Relaxed structures: Pnna BiNbO4(010) on Pmc21 AlGaN2(100) [wurtzite (11-20)]

1 cell of BiNbO4(010) on 1 of AlGaN2(100), with [001] along [001]; the film is strained by +2.2% and −4.3% in the plane and −0.1% along its normal. The learned potential PET-MAD placed the film on the substrate, for up to three pairs of terminations. DFT then relaxed up to 6 Å on each side of the interface, with the rest of the substrate held and the rest of the film rigid, and the same atoms of each slab alone.

The strained slab of Pnna BiNbO4(010) alone (8 Bi, 8 Nb and 32 O atoms), relaxed in r2SCAN+rVV10:
48
Lattice="5.0877 0 0 0 5.4351 0 0 0 35.84" pbc="T T F"
Bi 2.783 0.016 6.791
O 3.366 3.547 7.341
O 4.601 0.692 7.44
O 1.283 2.347 8.672
O 1.889 5.209 8.666
Nb 2.751 3.278 9.177
Nb 0.176 0.645 9.265
O 3.825 1.866 9.892
O 4.394 4.57 9.868
O 1.025 1.092 11.03
O 2.03 3.837 10.953
Bi 2.704 0.293 12.087
Bi 0.389 3.01 12.091
O 1.966 2.137 13.254
O 1.126 4.854 13.252
O 4.09 0.988 14.3
O 4.094 3.705 14.303
Nb 2.816 2.559 15
Nb 0.276 5.277 15.002
O 1.596 0.944 15.701
O 1.499 3.662 15.702
O 3.675 2.156 16.753
O 4.506 4.877 16.753
Bi 2.932 0.323 17.915
Bi 0.158 3.037 17.921
O 4.511 1.191 19.079
O 3.668 3.911 19.081
O 1.531 2.356 20.134
O 1.555 5.071 20.136
Nb 0.271 0.776 20.833
Nb 2.818 3.493 20.831
O 4.128 2.381 21.529
O 4.047 5.1 21.531
O 1.129 1.176 22.587
O 1.963 3.891 22.589
Bi 2.704 0.293 23.749
Bi 0.389 3.01 23.753
O 2.084 2.232 24.801
O 1.052 4.913 24.875
O 4.371 1.453 25.943
O 3.801 4.171 25.965
Nb 2.903 2.677 26.582
Nb 0.34 0.046 26.653
O 1.842 0.941 27.123
O 1.213 3.54 27.192
O 3.606 2.632 28.385
O 4.829 5.225 28.496
Bi 0.308 3.332 29.076

The interface (12 Al, 8 Bi, 12 Ga, 24 N, 8 Nb and 32 O atoms), relaxed in r2SCAN+rVV10:
96
Lattice="5.0877 0 0 0 5.4351 0 0 0 56" pbc="T T F"
N 3.234 1.844 7.503
N 0.689 3.591 7.504
Al 4.994 1.993 7.715
Al 2.449 3.441 7.718
Ga 2.554 0.9 9.02
Ga 0.01 4.534 9.021
N 0.597 0.937 9.071
N 3.14 4.497 9.073
N 3.195 1.841 10.637
N 0.65 3.593 10.637
Al 0.003 1.819 10.662
Al 2.546 3.615 10.663
N 0.588 0.94 12.215
Ga 2.547 0.913 12.212
Ga 0.003 4.521 12.212
N 3.132 4.494 12.216
Al 0 1.816 13.78
N 3.199 1.854 13.78
N 0.655 3.581 13.78
Al 2.544 3.619 13.78
N 0.58 0.944 15.351
Ga 2.542 0.915 15.351
N 3.124 4.491 15.351
Ga 5.086 4.52 15.351
Al 0 1.816 16.922
N 3.199 1.854 16.922
N 0.655 3.581 16.922
Al 2.544 3.619 16.922
N 0.58 0.944 18.492
Ga 2.542 0.915 18.492
N 3.124 4.491 18.492
Ga 5.086 4.52 18.492
Al 2.54 3.613 20.043
N 3.194 1.846 20.072
Al 5.087 1.816 20.071
N 0.65 3.586 20.073
Ga 2.539 0.906 21.645
N 0.581 0.952 21.638
N 3.131 4.491 21.588
Ga 0 4.528 21.651
Al 2.533 3.591 23.113
N 3.215 1.849 23.24
Al 0.022 1.815 23.259
N 0.659 3.586 23.253
N 3.174 4.515 24.564
Ga 2.494 0.834 24.737
N 0.647 0.943 24.746
Ga 5.059 4.657 24.757
Bi 2.702 3.444 26.425
O 3.165 1.187 26.61
O 4.812 3.907 26.651
O 1.797 4.806 28.12
O 1.158 2.119 28.226
Nb 2.812 0.901 28.532
Nb 0.194 3.618 28.622
O 3.632 2.734 28.988
O 4.348 5.419 29.141
O 2.08 1.019 30.436
O 0.9 3.732 30.467
Bi 0.345 0.254 31.521
Bi 2.659 2.972 31.517
O 1.082 2.098 32.682
O 1.922 4.816 32.684
O 4.049 0.949 33.733
O 4.045 3.667 33.73
Nb 0.232 2.521 34.432
Nb 2.771 5.238 34.43
O 1.455 0.905 35.132
O 1.552 3.623 35.131
O 4.461 2.12 36.182
O 3.63 4.834 36.182
Bi 2.888 3.002 37.345
Bi 0.113 0.281 37.351
O 3.623 1.155 38.511
O 4.467 3.87 38.509
O 1.51 2.315 39.566
O 1.487 5.035 39.564
Nb 2.774 0.737 40.261
Nb 0.227 3.454 40.263
O 4.002 2.344 40.961
O 4.083 5.059 40.959
O 1.919 1.135 42.019
O 1.085 3.855 42.017
Bi 0.345 0.254 43.183
Bi 2.659 2.972 43.179
O 2.04 4.911 44.231
O 1.007 2.157 44.305
O 3.757 1.415 45.395
O 4.327 4.131 45.373
Nb 2.859 5.356 46.012
Nb 0.295 2.725 46.083
O 1.169 0.784 46.622
O 1.798 3.62 46.553
O 3.562 5.311 47.815
O 4.785 2.468 47.926
Bi 0.264 0.576 48.506
